Relaxed point defects in GeCuPS (Pca21)

Each is one defect in a periodic cell, named by the atoms that it adds and removes. Nearby atoms may have rearranged, and its site needn't be the most stable one. Unless it was free, the lattice is the bulk crystal's, which may come from another functional.

One P vacancy (Cu16Ge16P15S16, charge -3), loosely relaxed in r2SCAN+rVV10:
63
Lattice="-6.4495 -7.4567 6.1622 6.4495 -7.4567 6.1622 -6.4495 7.4567 6.1622" pbc="T T T"
S 0.463 -2.826 2.365
Ge -0.254 -0.667 2.866
P 2.721 -6.464 5.348
P -0.542 -1.066 5.299
P -3.732 0.997 5.329
P -3.805 -6.447 5.366
S -0.482 -4.653 5.422
S -3.736 -2.842 5.438
Ge 0.503 -6.527 6.074
Ge -2.704 -0.98 6.08
Ge -5.954 0.943 6.055
Cu -2.645 -4.745 6.247
Cu 3.828 -4.72 6.162
Cu -5.905 -2.766 6.223
Cu 0.569 -2.751 6.248
Cu -2.634 2.713 6.226
Cu -5.878 4.719 6.254
Ge -5.991 -6.464 6.456
P 3.833 -8.54 8.442
P 0.527 -6.451 8.433
S 3.726 -4.722 8.445
P -2.716 -1.021 8.436
P -5.925 1.022 8.427
S 0.482 -10.256 8.516
P -2.82 -8.35 8.45
S -2.622 -4.572 8.519
S -5.933 -2.868 8.509
S 0.554 -2.82 8.519
S -2.73 2.85 8.503
Ge -4.101 -6.296 8.988
Ge -0.59 -8.391 9.134
Ge 2.749 -6.624 9.127
Ge -6.924 -0.967 9.155
Ge -0.495 -0.97 9.191
Ge -3.7 0.962 9.153
Cu -3.815 -10.16 9.29
Cu 2.652 -10.21 9.32
Cu -0.515 -4.726 9.341
Cu -3.769 -2.751 9.322
Cu -7.025 2.743 9.299
Cu -7.255 -4.414 9.482
S -0.476 -12.1 11.547
P -0.523 -8.492 11.501
P -3.74 -6.455 11.451
P -6.978 -1.044 11.517
P -0.479 -0.979 11.512
S -3.724 -10.287 11.577
S -6.894 -4.689 11.648
S -0.496 -4.63 11.603
S -10.152 -2.845 11.593
S -3.721 -2.844 11.598
Ge -2.746 -8.389 12.219
Ge -5.912 -6.622 12.253
Ge -2.676 -0.986 12.252
Ge -9.21 -0.927 12.263
Cu -2.667 -4.753 12.399
Cu -5.868 -2.743 12.416
P -2.682 -8.511 14.585
P -5.927 -6.462 14.6
S -2.745 -4.666 14.679
Ge -3.714 -6.55 15.363
Cu -7.019 -4.72 15.443
Cu -3.731 -10.254 15.481

One P vacancy (Cu16Ge16P15S16, charge -1), loosely relaxed in r2SCAN+rVV10:
63
Lattice="-6.4495 -7.4567 6.1622 6.4495 -7.4567 6.1622 -6.4495 7.4567 6.1622" pbc="T T T"
S 0.453 -2.781 2.36
Ge -0.26 -0.677 2.943
P 2.725 -6.446 5.345
P -0.522 -1.053 5.327
P -3.735 1.023 5.332
P -3.802 -6.434 5.372
S -0.5 -4.641 5.427
S -3.718 -2.836 5.438
Ge 0.503 -6.523 6.06
Ge -2.714 -0.955 6.074
Ge -5.96 0.961 6.056
Cu 3.842 -4.709 6.169
Cu -5.891 -2.763 6.212
Cu 0.581 -2.758 6.242
Cu -2.626 2.739 6.213
Cu -5.879 4.715 6.246
Cu -2.637 -4.734 6.258
Ge -6.013 -6.413 6.428
P -2.776 -8.458 8.435
P 3.847 -8.496 8.444
P 0.512 -6.432 8.424
S 3.744 -4.69 8.449
P -2.703 -1.044 8.433
P -5.932 1.033 8.426
S 0.535 -10.236 8.502
S -2.771 -4.715 8.52
S -5.923 -2.858 8.491
S 0.487 -2.84 8.514
S -2.718 2.82 8.489
Ge -0.549 -8.388 9.143
Ge -4.065 -6.554 9.123
Ge 2.746 -6.577 9.136
Ge -6.936 -0.968 9.153
Ge -0.495 -0.951 9.201
Ge -3.702 0.938 9.152
Cu -3.834 -10.225 9.274
Cu 2.676 -10.195 9.325
Cu -0.609 -4.719 9.316
Cu -3.763 -2.801 9.287
Cu -7.015 2.759 9.318
Cu -7.208 -4.43 9.457
S -0.487 -12.063 11.515
P -0.515 -8.482 11.504
P -3.715 -6.439 11.509
P -6.977 -1.048 11.515
P -0.468 -0.958 11.528
S -3.733 -10.3 11.57
S -6.891 -4.684 11.631
S -0.503 -4.61 11.587
S -10.165 -2.841 11.577
S -3.709 -2.832 11.582
Ge -2.745 -8.413 12.223
Ge -2.678 -0.969 12.242
Ge -9.212 -0.929 12.243
Ge -5.908 -6.593 12.275
Cu -2.643 -4.709 12.419
Cu -5.849 -2.749 12.397
P -2.705 -8.522 14.587
P -5.919 -6.444 14.611
S -2.735 -4.65 14.689
Ge -3.709 -6.544 15.368
Cu -7.006 -4.678 15.414
Cu -3.789 -10.262 15.457

One Cu vacancy (Cu15Ge16P16S16, charge -1), relaxed in r2SCAN+rVV10:
63
Lattice="-6.4495 -7.4567 6.1622 6.4495 -7.4567 6.1622 -6.4495 7.4567 6.1622" pbc="T T T"
S 0.494 -2.827 2.357
Ge -0.49 -0.941 2.996
P -3.747 -6.42 5.356
P 2.717 -6.409 5.351
S -0.507 -4.625 5.445
S -3.794 -2.795 5.449
P -0.509 -1.022 5.354
P -3.729 1.03 5.358
Ge -5.981 -6.5 6.057
Ge 0.495 -6.502 6.082
Ge -2.741 -0.984 6.054
Ge -5.955 0.893 6.074
Cu -2.681 -4.663 6.214
Cu 3.852 -4.71 6.228
Cu 0.58 -2.739 6.252
Cu -2.637 2.744 6.252
Cu -5.874 4.693 6.251
P -2.711 -8.482 8.434
P 3.738 -8.489 8.428
P -5.937 -6.421 8.425
P 0.517 -6.424 8.441
S -5.988 -2.796 8.41
P -2.717 -1.04 8.425
P -5.941 1.027 8.439
S 0.485 -10.278 8.513
S -2.737 -4.618 8.505
S 3.725 -4.625 8.513
S 0.491 -2.83 8.524
S -2.724 2.83 8.521
Ge -0.497 -8.402 9.189
Ge -3.717 -6.498 9.152
Ge 2.739 -6.5 9.161
Ge -6.929 -0.977 9.157
Ge -0.502 -0.948 9.155
Ge -3.718 0.948 9.151
Cu -3.8 -10.196 9.334
Cu -6.994 -4.663 9.296
Cu -0.591 -4.717 9.336
Cu -3.877 -2.736 9.294
Cu -7.033 2.742 9.336
Cu 2.638 -10.182 9.356
P -0.463 -8.582 11.535
P -3.726 -6.43 11.513
P -0.517 -1.054 11.514
P -6.96 -1.026 11.522
S -0.449 -12.073 11.617
S -3.718 -10.282 11.604
S -0.487 -4.661 11.607
S -6.938 -4.627 11.581
S -10.166 -2.827 11.602
S -3.733 -2.829 11.58
Ge -2.688 -8.41 12.229
Ge -5.945 -6.502 12.239
Ge -2.739 -0.952 12.228
Ge -9.177 -0.94 12.238
Cu -2.646 -4.708 12.409
Cu -5.876 -2.743 12.412
P -2.707 -8.477 14.594
P -5.933 -6.418 14.597
S -2.736 -4.616 14.681
Ge -3.712 -6.502 15.322
Cu -3.799 -10.196 15.492
Cu -7.025 -4.719 15.525

One Ge vacancy (Cu16Ge15P16S16, charge -4), relaxed in r2SCAN+rVV10:
63
Lattice="-6.4495 -7.4567 6.1622 6.4495 -7.4567 6.1622 -6.4495 7.4567 6.1622" pbc="T T T"
S 0.489 -2.812 2.35
Ge -0.407 -0.839 2.962
P -0.519 -1.021 5.339
P -3.754 1.013 5.33
P -4.077 -6.489 5.412
P 2.749 -6.447 5.374
S -0.536 -4.652 5.446
S -3.73 -2.844 5.441
Ge 0.514 -6.523 6.041
Ge -5.986 0.999 6.049
Ge -2.729 -0.97 6.08
Cu -2.745 -4.85 6.204
Cu 3.929 -4.736 6.174
Cu -5.931 -2.756 6.189
Cu 0.55 -2.748 6.245
Cu -2.662 2.737 6.231
Cu -5.92 4.847 6.208
P -5.895 -6.457 8.169
P -2.723 -8.462 8.4
P 3.801 -8.495 8.394
P 0.521 -6.427 8.418
P -2.703 -1.033 8.443
P -5.939 1.029 8.422
S 0.512 -10.265 8.503
S -2.733 -4.689 8.507
S 3.739 -4.649 8.49
S -5.959 -2.843 8.493
S 0.498 -2.815 8.516
S -2.724 2.806 8.506
Ge -0.517 -8.401 9.141
Ge 2.754 -6.532 9.119
Ge -3.846 -6.528 9.163
Ge -6.937 -0.97 9.158
Ge -3.722 0.939 9.179
Cu -3.796 -10.197 9.314
Cu 2.684 -10.183 9.328
Cu -6.962 -4.82 9.28
Cu -0.576 -4.713 9.323
Cu -3.79 -2.779 9.3
Ge -0.511 -0.959 9.305
Cu -7.022 2.749 9.331
P -0.497 -8.467 11.508
P -3.719 -6.451 11.531
P -6.984 -1.042 11.513
S -0.415 -12.088 11.622
S -3.746 -10.294 11.596
S -6.944 -4.675 11.58
S -0.493 -4.549 11.594
S -3.767 -2.866 11.583
S -10.158 -2.809 11.612
P -0.44 -0.75 11.589
Ge -2.723 -8.43 12.241
Ge -2.616 -1.019 12.165
Ge -9.245 -0.823 12.177
Ge -5.932 -6.537 12.293
Cu -2.646 -4.716 12.408
Cu -5.899 -2.755 12.404
P -2.71 -8.482 14.602
P -5.938 -6.442 14.642
S -2.732 -4.645 14.683
Cu -3.78 -10.218 15.495
Ge -3.714 -6.516 15.459
Cu -7.008 -4.696 15.568

One Ge vacancy (Cu16Ge15P16S16, charge -3, atomic moments summing to 0.8 μB), loosely relaxed in r2SCAN+rVV10:
63
Lattice="-6.4495 -7.4567 6.1622 6.4495 -7.4567 6.1622 -6.4495 7.4567 6.1622" pbc="T T T"
S 0.483 -2.807 2.347
Ge -0.425 -0.838 2.958
P -0.506 -1.028 5.336
P -3.739 1.027 5.334
P -4.083 -6.479 5.41
P 2.729 -6.476 5.365
S -0.529 -4.654 5.445
S -3.715 -2.84 5.451
Ge 0.501 -6.533 6.052
Ge -2.715 -0.959 6.08
Ge -5.962 0.981 6.068
Cu -2.73 -4.851 6.197
Cu 3.853 -4.723 6.198
Cu -5.908 -2.774 6.185
Cu 0.556 -2.759 6.247
Cu -2.652 2.751 6.233
Cu -5.922 4.833 6.2
P -5.878 -6.471 8.157
P -2.72 -8.468 8.416
P 3.782 -8.501 8.41
P 0.525 -6.427 8.423
P -2.692 -1.04 8.441
P -5.928 1.032 8.437
S 0.515 -10.274 8.508
S -2.716 -4.674 8.504
S 3.739 -4.644 8.505
S -5.959 -2.835 8.501
S 0.495 -2.811 8.522
S -2.717 2.815 8.511
Ge -0.51 -8.405 9.134
Ge 2.755 -6.533 9.124
Ge -3.823 -6.513 9.151
Ge -6.942 -0.962 9.163
Ge -3.704 0.934 9.17
Cu -3.808 -10.205 9.31
Cu 2.681 -10.199 9.335
Cu -6.95 -4.828 9.27
Cu -0.567 -4.714 9.329
Cu -3.789 -2.776 9.3
Ge -0.497 -0.948 9.3
Cu -7.023 2.753 9.329
P -0.514 -8.477 11.508
P -3.731 -6.446 11.522
P -7.002 -1.04 11.52
S -0.508 -12.037 11.586
S -3.737 -10.305 11.591
S -6.939 -4.669 11.567
S -0.487 -4.574 11.601
S -3.768 -2.867 11.582
S -10.164 -2.806 11.613
P -0.417 -0.725 11.597
Ge -2.74 -8.423 12.249
Ge -2.609 -1.031 12.181
Ge -9.26 -0.827 12.2
Ge -5.943 -6.532 12.278
Cu -2.646 -4.718 12.393
Cu -5.901 -2.752 12.405
P -2.716 -8.477 14.61
P -5.919 -6.444 14.618
S -2.726 -4.642 14.672
Cu -3.782 -10.219 15.497
Ge -3.706 -6.501 15.455
Cu -7.006 -4.713 15.543

One interstitial S atom (Cu16Ge16P16S17, charge -2), loosely relaxed in r2SCAN+rVV10:
65
Lattice="-6.4495 -7.4567 6.1622 6.4495 -7.4567 6.1622 -6.4495 7.4567 6.1622" pbc="T T T"
Ge -0.524 -1.003 2.988
S -3.807 -2.827 5.313
P -3.711 -6.442 5.394
S -0.403 -4.656 5.399
P -0.534 -1.074 5.354
P -3.703 0.978 5.379
Ge -5.956 -6.551 6.097
Ge 0.555 -6.541 6.085
Cu -2.584 -4.617 6.073
Ge -2.742 -1.043 6.096
Ge -5.931 0.908 6.077
Cu 3.799 -4.788 6.207
Cu -5.915 -2.79 6.209
Cu 0.614 -2.739 6.248
Cu -5.9 4.657 6.221
Cu -2.66 2.722 6.278
S -2.255 -3.674 8.199
P -2.666 -8.506 8.411
P 3.735 -8.543 8.401
P -6.11 -6.487 8.402
P 0.539 -6.463 8.45
P -2.689 -1.482 8.439
P -5.747 1.009 8.415
S -2.489 -6.406 8.493
S 3.598 -4.655 8.456
S -6.122 -2.855 8.464
S 0.774 -2.716 8.509
S -2.707 3.056 8.524
S -5.937 4.608 8.496
Ge -3.408 0.934 9.005
Ge -0.438 -8.527 9.123
Ge -6.876 -0.874 9.15
Cu 2.718 -10.292 9.24
Ge 2.745 -6.575 9.167
Ge -0.486 -1.017 9.152
Cu -7.237 -4.777 9.341
Cu -0.335 -4.566 9.312
Cu -6.889 2.682 9.299
Cu -3.837 -10.092 9.369
Cu -4.12 -3.098 9.441
Ge -4.301 -5.496 9.525
P -3.724 0.98 11.42
P -0.527 -8.509 11.49
P -6.924 -1.05 11.497
P -0.503 -1.061 11.502
S -0.506 -12.134 11.59
S -3.694 -10.337 11.612
P -3.83 -6.472 11.602
S -6.97 -4.687 11.591
S -0.5 -4.681 11.566
S -10.185 -2.882 11.587
S -3.682 -2.89 11.644
Ge -2.748 -8.43 12.226
Ge -9.15 -1.038 12.224
Ge -2.724 -0.954 12.211
Ge -5.992 -6.561 12.332
Cu -5.865 -2.797 12.362
Cu -2.631 -4.803 12.46
P -2.618 -8.438 14.594
S -5.857 -2.907 14.633
P -5.998 -6.45 14.673
S -2.625 -4.708 14.724
Ge -3.729 -6.531 15.349
Cu -3.592 -10.152 15.535
Cu -7.032 -4.689 15.488

One interstitial P atom (Cu16Ge16P17S16, charge +1), loosely relaxed in r2SCAN+rVV10:
65
Lattice="-6.4495 -7.4567 6.1622 6.4495 -7.4567 6.1622 -6.4495 7.4567 6.1622" pbc="T T T"
S 0.507 -2.826 2.369
Ge -0.482 -0.979 3.008
P -3.756 -6.395 5.355
P 2.694 -6.416 5.362
S -3.697 -2.846 5.386
P -0.516 -1.039 5.365
P -3.742 1.034 5.37
S -0.492 -4.61 5.501
Ge -5.964 -6.498 6.091
Ge 0.494 -6.504 6.105
Cu -5.963 -2.831 6.124
Ge -2.738 -0.956 6.072
Ge -5.954 1.013 6.118
Cu -2.645 -4.707 6.256
Cu 3.757 -4.698 6.265
Cu 0.596 -2.731 6.265
Cu -2.67 2.752 6.269
Cu -5.876 4.719 6.26
P -5.388 -1.666 8.006
S -5.653 -3.691 8.29
P -2.724 -8.475 8.436
P 3.759 -8.487 8.419
P -5.926 -6.493 8.444
P -2.656 -0.985 8.445
P 0.548 -6.435 8.45
S -2.572 -4.667 8.523
S 3.677 -4.616 8.522
S 0.55 -2.804 8.524
P -5.951 1.368 8.461
S -2.713 2.86 8.524
Ge -0.498 -8.397 9.135
Ge -3.69 -6.488 9.161
Ge 2.747 -6.527 9.174
Ge -0.437 -0.93 9.176
Ge -7.022 -0.585 9.189
Ge -3.739 1.01 9.166
Cu -3.797 -10.188 9.339
Cu 2.637 -10.187 9.29
Cu -0.468 -4.699 9.349
Cu -3.726 -2.787 9.277
Cu -7.18 -4.893 9.415
Cu -7.148 2.934 9.442
S -0.587 -12.124 11.535
P -0.545 -8.437 11.505
P -3.746 -6.398 11.515
P -6.98 -1.004 11.493
P -0.497 -1.02 11.526
S -3.725 -10.27 11.602
S -6.979 -4.632 11.618
S -0.509 -4.594 11.593
S -10.173 -2.815 11.623
S -3.726 -2.803 11.562
Ge -2.76 -8.385 12.245
Ge -5.962 -6.509 12.236
Ge -9.197 -0.925 12.241
Ge -2.722 -0.928 12.227
Cu -5.875 -2.738 12.338
Cu -2.656 -4.68 12.388
P -2.728 -8.449 14.607
P -5.944 -6.387 14.586
S -5.948 -2.798 14.624
S -2.748 -4.612 14.656
Ge -3.755 -6.469 15.318
Cu -7.016 -4.659 15.445
Cu -3.773 -10.168 15.54

One interstitial P atom (Cu16Ge16P17S16, charge +3), loosely relaxed in r2SCAN+rVV10:
65
Lattice="-6.4495 -7.4567 6.1622 6.4495 -7.4567 6.1622 -6.4495 7.4567 6.1622" pbc="T T T"
S 0.505 -2.782 2.357
Ge -0.48 -0.908 2.994
P -0.494 -1.027 5.347
P 2.72 -6.431 5.372
S -0.461 -4.627 5.428
S -3.688 -2.797 5.427
P -3.751 1.056 5.353
Ge -5.979 -6.519 6.06
Ge 0.511 -6.52 6.103
Ge -2.677 -0.846 6.114
Ge -5.962 0.985 6.097
Cu -2.554 -4.799 6.188
Cu -5.975 -2.75 6.184
Cu 0.586 -2.74 6.248
Cu 3.795 -4.708 6.254
Cu -2.631 2.74 6.255
Cu -5.844 4.725 6.264
P -4.416 -4.065 7.301
P -2.701 -8.568 8.432
P 3.749 -8.496 8.445
P -5.888 -6.352 8.405
P 0.538 -6.426 8.446
P -2.726 -1.048 8.445
P -5.932 1.133 8.446
S 3.722 -4.632 8.514
S 0.534 -2.775 8.502
S -6.131 -2.704 8.542
S -2.745 2.81 8.514
S -2.497 -4.74 8.586
Ge -0.486 -8.403 9.145
Cu 2.622 -10.253 9.244
Ge -3.695 -6.623 9.19
Ge 2.751 -6.513 9.161
Cu -3.896 -2.844 9.227
Ge -0.493 -0.93 9.171
Ge -7.033 -0.743 9.21
Ge -3.729 0.948 9.184
Cu -3.816 -10.249 9.347
Cu -7.047 -4.706 9.34
Cu -7.04 2.836 9.341
Cu -0.347 -4.644 9.418
S -0.544 -12.1 11.543
P -0.543 -8.429 11.498
P -3.733 -6.427 11.531
S -3.732 -2.838 11.523
P -6.964 -1.021 11.524
P -0.511 -1.046 11.521
P -10.209 0.958 11.472
S -3.728 -10.303 11.601
S -6.954 -4.626 11.593
S -0.5 -4.588 11.639
S -10.171 -2.869 11.598
Ge -2.755 -8.421 12.243
Ge -5.959 -6.494 12.243
Ge -9.18 -1.007 12.242
Ge -2.735 -0.968 12.233
Cu -2.659 -4.696 12.403
Cu -5.853 -2.753 12.367
P -2.744 -8.485 14.596
P -5.975 -6.392 14.594
S -5.953 -2.818 14.644
S -2.714 -4.639 14.667
Ge -3.755 -6.503 15.278
Cu -3.786 -10.217 15.504
Cu -7.061 -4.662 15.454

One interstitial P atom (Cu16Ge16P17S16, charge -1), loosely relaxed in r2SCAN+rVV10:
65
Lattice="-6.4495 -7.4567 6.1622 6.4495 -7.4567 6.1622 -6.4495 7.4567 6.1622" pbc="T T T"
Ge -0.551 -1.025 2.974
Cu 2.495 -3.05 3.299
P -3.73 -6.404 5.32
S -3.826 -2.773 5.348
P -0.552 -1.081 5.315
P -3.726 1.035 5.327
P 2.709 -6.439 5.359
S -0.427 -4.622 5.355
Ge -5.947 0.933 6.047
Ge -5.943 -6.527 6.073
Ge 0.493 -6.514 6.101
Cu -2.617 -4.569 6.051
Ge -2.759 -0.956 6.055
Cu -5.877 4.697 6.204
Cu 3.82 -4.739 6.254
Cu -5.938 -2.744 6.256
Cu 0.567 -2.737 6.256
Cu -2.69 2.767 6.25
P -2.243 -5.965 7.949
S -2.44 -3.899 8.327
P 3.731 -8.538 8.406
P -5.972 -6.502 8.442
P -2.703 -1.041 8.413
P -5.903 1.006 8.408
S 0.491 -10.291 8.516
P -2.741 -8.949 8.494
P 0.502 -6.419 8.465
S 3.766 -4.642 8.513
S -6.015 -2.844 8.51
S 0.68 -2.759 8.515
S -2.712 2.769 8.523
S -5.967 4.582 8.47
Ge 2.757 -6.534 9.121
Ge -0.47 -0.964 9.121
Ge -0.571 -8.431 9.155
Ge -3.807 -6.963 9.158
Ge -6.955 -0.932 9.161
Ge -3.693 0.91 9.156
Cu 2.645 -10.25 9.252
Cu -0.457 -4.588 9.346
Cu -7.051 2.7 9.256
Cu -7.022 -4.773 9.35
Cu -3.97 -2.597 9.384
P -3.798 -6.454 11.446
P -0.55 -8.49 11.498
P -6.986 -1.015 11.529
P -0.52 -1.044 11.481
S -0.499 -12.106 11.6
S -6.987 -4.613 11.588
S -0.516 -4.642 11.585
S -10.167 -2.796 11.589
S -3.775 -2.825 11.601
S -3.725 -10.31 11.673
Ge -2.747 -8.391 12.241
Ge -6.023 -6.523 12.194
Ge -2.734 -0.965 12.223
Cu -2.685 -4.732 12.317
Ge -9.183 -0.915 12.348
Cu -5.919 -2.742 12.418
P -2.689 -8.465 14.577
P -5.973 -6.429 14.551
S -2.749 -4.674 14.608
Ge -3.786 -6.532 15.283
Cu -3.657 -10.198 15.516
Cu -7.009 -4.72 15.496

One interstitial P atom (Cu16Ge16P17S16, charge -3), loosely relaxed in r2SCAN+rVV10:
65
Lattice="-6.4495 -7.4567 6.1622 6.4495 -7.4567 6.1622 -6.4495 7.4567 6.1622" pbc="T T T"
Ge -0.435 -0.811 2.754
Cu 2.502 -2.907 3.204
P -0.567 -0.988 5.211
P 2.685 -6.386 5.327
S -3.861 -2.7 5.302
P -3.725 1.074 5.302
S -0.543 -4.577 5.45
Cu -2.748 -4.586 5.991
Ge -2.729 -0.913 6.036
Ge -5.939 1.007 6.034
Ge 0.476 -6.447 6.102
Ge -5.92 -6.4 6.228
Cu 3.804 -4.682 6.222
Cu -5.983 -2.658 6.222
Cu 0.524 -2.661 6.189
Cu -2.669 2.788 6.223
Cu -5.856 4.793 6.31
P -3.439 -4.45 8.13
P -2.749 -8.744 8.374
P 3.697 -8.629 8.393
P 0.684 -6.411 8.439
P -5.245 -5.637 8.367
P -2.757 -1.02 8.397
P -5.955 1.105 8.405
S 3.819 -4.678 8.495
S -6.079 -2.659 8.487
S 0.544 -2.709 8.458
S -2.784 2.813 8.489
S -6.073 4.536 8.553
S -2.026 -5.639 8.965
Ge -0.573 -8.329 9.086
Ge 2.855 -6.616 9.108
Ge -3.744 0.937 9.134
Cu 2.494 -10.26 9.24
Ge -0.561 -0.92 9.206
Ge -7.019 -0.793 9.162
Cu -6.97 -4.647 9.337
Cu -3.936 -2.614 9.309
Cu -7.154 2.715 9.339
Cu -0.113 -4.586 9.422
Ge -4.472 -7.551 9.463
P -3.793 -6.361 11.446
P -10.211 1.03 11.438
P -0.568 -8.391 11.455
S -10.194 -2.805 11.546
S -3.724 -2.786 11.532
P -6.98 -0.969 11.506
S -0.505 -12.037 11.558
S -3.735 -10.24 11.62
S -6.961 -4.612 11.602
P -0.502 -0.934 11.573
S -0.441 -4.532 11.657
Ge -2.771 -8.3 12.232
Ge -9.206 -0.929 12.238
Ge -6 -6.538 12.251
Ge -2.756 -0.912 12.256
Cu -2.631 -4.661 12.354
Cu -5.888 -2.71 12.357
P -2.758 -8.466 14.578
P -6.056 -6.405 14.591
S -2.819 -4.683 14.627
S -6.058 -2.805 14.626
Ge -3.847 -6.549 15.288
Cu -3.758 -10.262 15.446
Cu -7.095 -4.67 15.466

One interstitial P atom (Cu16Ge16P17S16, charge +2, atomic moments summing to 0.7 μB), loosely relaxed in r2SCAN+rVV10:
65
Lattice="-6.4495 -7.4567 6.1622 6.4495 -7.4567 6.1622 -6.4495 7.4567 6.1622" pbc="T T T"
S 0.501 -2.78 2.36
Ge -0.471 -0.896 2.989
P -0.507 -1.026 5.344
P -3.749 1.049 5.349
P 2.709 -6.441 5.368
S -0.435 -4.617 5.416
S -3.705 -2.829 5.427
Ge -5.96 -6.478 6.069
Ge 0.505 -6.517 6.102
Ge -2.692 -0.862 6.111
Ge -5.961 0.987 6.099
Cu -2.512 -4.828 6.218
Cu -6.022 -2.741 6.234
Cu 0.59 -2.721 6.246
Cu 3.77 -4.718 6.255
Cu -2.635 2.729 6.251
Cu -5.846 4.74 6.266
P -4.35 -3.985 7.274
P -2.71 -8.586 8.434
P 3.761 -8.509 8.443
P 0.554 -6.431 8.447
P -5.892 -6.334 8.417
P -2.708 -1.034 8.442
P -5.941 1.12 8.446
S 0.498 -10.273 8.499
S 3.731 -4.642 8.513
S 0.528 -2.778 8.498
S -2.759 2.803 8.51
S -2.443 -4.822 8.577
S -6.155 -2.673 8.564
Ge -0.495 -8.4 9.142
Cu 2.636 -10.267 9.238
Ge -3.694 -6.628 9.179
Ge 2.764 -6.527 9.154
Cu -3.841 -2.815 9.21
Ge -0.487 -0.93 9.177
Ge -7.067 -0.75 9.21
Ge -3.738 0.939 9.18
Cu -3.822 -10.263 9.345
Cu -7.04 2.829 9.33
Cu -7.041 -4.679 9.352
Cu -0.319 -4.657 9.431
S -0.568 -12.091 11.545
P -0.545 -8.423 11.497
P -3.741 -6.431 11.522
S -3.73 -2.834 11.519
P -6.978 -1.017 11.532
P -0.497 -1.018 11.53
P -10.194 0.955 11.465
S -3.727 -10.299 11.602
S -6.95 -4.612 11.603
S -0.497 -4.585 11.645
S -10.176 -2.888 11.59
Ge -2.758 -8.417 12.244
Ge -5.971 -6.493 12.236
Ge -9.198 -1.019 12.238
Ge -2.728 -0.971 12.23
Cu -2.666 -4.696 12.385
Cu -5.852 -2.737 12.387
P -2.777 -8.475 14.596
P -5.993 -6.391 14.586
S -2.719 -4.654 14.657
Ge -3.779 -6.505 15.273
Cu -3.789 -10.228 15.497
Cu -7.069 -4.666 15.452

One interstitial Cu atom (Cu17Ge16P16S16, charge +1), loosely relaxed in r2SCAN+rVV10:
65
Lattice="-6.4495 -7.4567 6.1622 6.4495 -7.4567 6.1622 -6.4495 7.4567 6.1622" pbc="T T T"
S 0.507 -2.821 2.349
Ge -0.48 -0.95 2.993
P -0.484 -1.038 5.345
P -3.723 1.023 5.342
P -3.683 -6.439 5.353
S -0.478 -4.633 5.424
S -3.65 -2.841 5.418
Ge -5.905 -6.583 6.024
Ge 0.5 -6.51 6.073
Ge -2.695 -0.944 6.066
Ge -5.94 0.961 6.066
Cu 3.71 -4.704 6.179
Cu 0.582 -2.756 6.248
Cu -5.73 -2.603 6.224
Cu -2.611 -4.725 6.255
Cu -2.677 2.742 6.255
Cu -5.842 4.691 6.255
Cu -7.135 -4.233 7.411
P -2.703 -8.495 8.429
P 3.76 -8.505 8.418
P -5.92 -6.419 8.404
P 0.526 -6.419 8.425
P -2.68 -1.021 8.414
P -5.916 1.059 8.421
S 0.526 -10.266 8.514
S -2.695 -4.633 8.511
S 3.697 -4.619 8.529
S 0.506 -2.841 8.506
S -5.873 -2.747 8.543
S -2.765 2.843 8.512
Ge -0.485 -8.396 9.145
Ge -3.703 0.943 9.146
Ge 2.732 -6.551 9.15
Ge -3.693 -6.501 9.152
Ge -0.474 -0.967 9.156
Ge -6.95 -0.893 9.156
Cu -3.811 -10.185 9.332
Cu 2.669 -10.209 9.322
Cu -0.554 -4.713 9.336
Cu -3.697 -2.754 9.343
Cu -7.016 2.757 9.325
Cu -7.089 -4.905 9.618
S -0.432 -12.161 11.443
P -0.502 -8.467 11.496
P -3.71 -6.42 11.509
P -0.497 -1.087 11.502
P -6.935 -1.041 11.509
P -3.74 0.988 11.498
S -3.729 -10.268 11.586
S -0.482 -4.624 11.595
S -3.696 -2.854 11.594
S -10.157 -2.832 11.587
S -6.932 -4.64 11.752
Ge -2.713 -8.404 12.228
Ge -9.148 -0.969 12.237
Ge -2.708 -0.976 12.225
Ge -5.908 -6.544 12.256
Cu -2.618 -4.723 12.42
Cu -5.817 -2.724 12.415
P -2.703 -8.492 14.586
P -5.902 -6.456 14.6
S -2.713 -4.629 14.679
Ge -3.69 -6.506 15.325
Cu -7.048 -4.698 15.304
Cu -3.817 -10.174 15.498

One interstitial Ge atom (Cu16Ge17P16S16, charge +2), relaxed in r2SCAN+rVV10:
65
Lattice="-6.4495 -7.4567 6.1622 6.4495 -7.4567 6.1622 -6.4495 7.4567 6.1622" pbc="T T T"
S 0.502 -2.84 2.361
Ge -0.486 -0.972 3.001
P -3.741 1.045 5.348
P 2.72 -6.441 5.359
S -0.445 -4.625 5.423
S -3.707 -2.798 5.39
P -0.514 -1.042 5.353
Ge -6.016 -6.576 6.048
Ge 0.516 -6.514 6.094
Cu -5.982 -2.663 6.145
Ge -2.711 -0.896 6.092
Ge -5.957 0.995 6.079
Cu -2.541 -4.791 6.164
Cu 0.592 -2.735 6.25
Cu 3.775 -4.714 6.255
Cu -2.638 2.736 6.256
Cu -5.853 4.717 6.262
Ge -4.64 -4.293 7.321
P -2.701 -8.555 8.429
P 3.747 -8.511 8.437
P -5.92 -6.413 8.411
P 0.543 -6.43 8.437
P -2.727 -1.057 8.432
P -5.923 1.103 8.429
S 0.482 -10.291 8.508
S 3.722 -4.642 8.513
S 0.539 -2.804 8.501
S -6.069 -2.709 8.545
S -2.732 2.805 8.516
S -2.554 -4.719 8.6
Ge -0.487 -8.402 9.132
Ge -0.5 -0.96 9.145
Ge -3.701 -6.619 9.203
Ge 2.757 -6.529 9.156
Ge -7.02 -0.767 9.202
Ge -3.72 0.938 9.17
Cu -3.806 -10.245 9.335
Cu 2.622 -10.245 9.259
Cu -7.04 -4.72 9.338
Cu -3.827 -2.812 9.319
Cu -7.044 2.775 9.333
Cu -0.381 -4.67 9.4
P -0.568 -8.388 11.479
P -3.752 -6.428 11.54
P -0.541 -1.085 11.496
P -6.97 -1.018 11.528
P -10.227 0.969 11.476
S -0.545 -12.11 11.575
S -3.725 -10.299 11.593
S -6.957 -4.625 11.592
S -0.506 -4.59 11.628
S -10.175 -2.859 11.603
S -3.751 -2.853 11.59
Ge -2.766 -8.417 12.245
Ge -5.981 -6.503 12.235
Ge -9.189 -0.99 12.239
Ge -2.751 -0.978 12.237
Cu -2.654 -4.714 12.415
Cu -5.89 -2.749 12.405
P -2.739 -8.493 14.6
P -5.977 -6.419 14.589
S -2.727 -4.65 14.678
Ge -3.757 -6.515 15.28
Cu -3.779 -10.223 15.508
Cu -7.047 -4.7 15.481
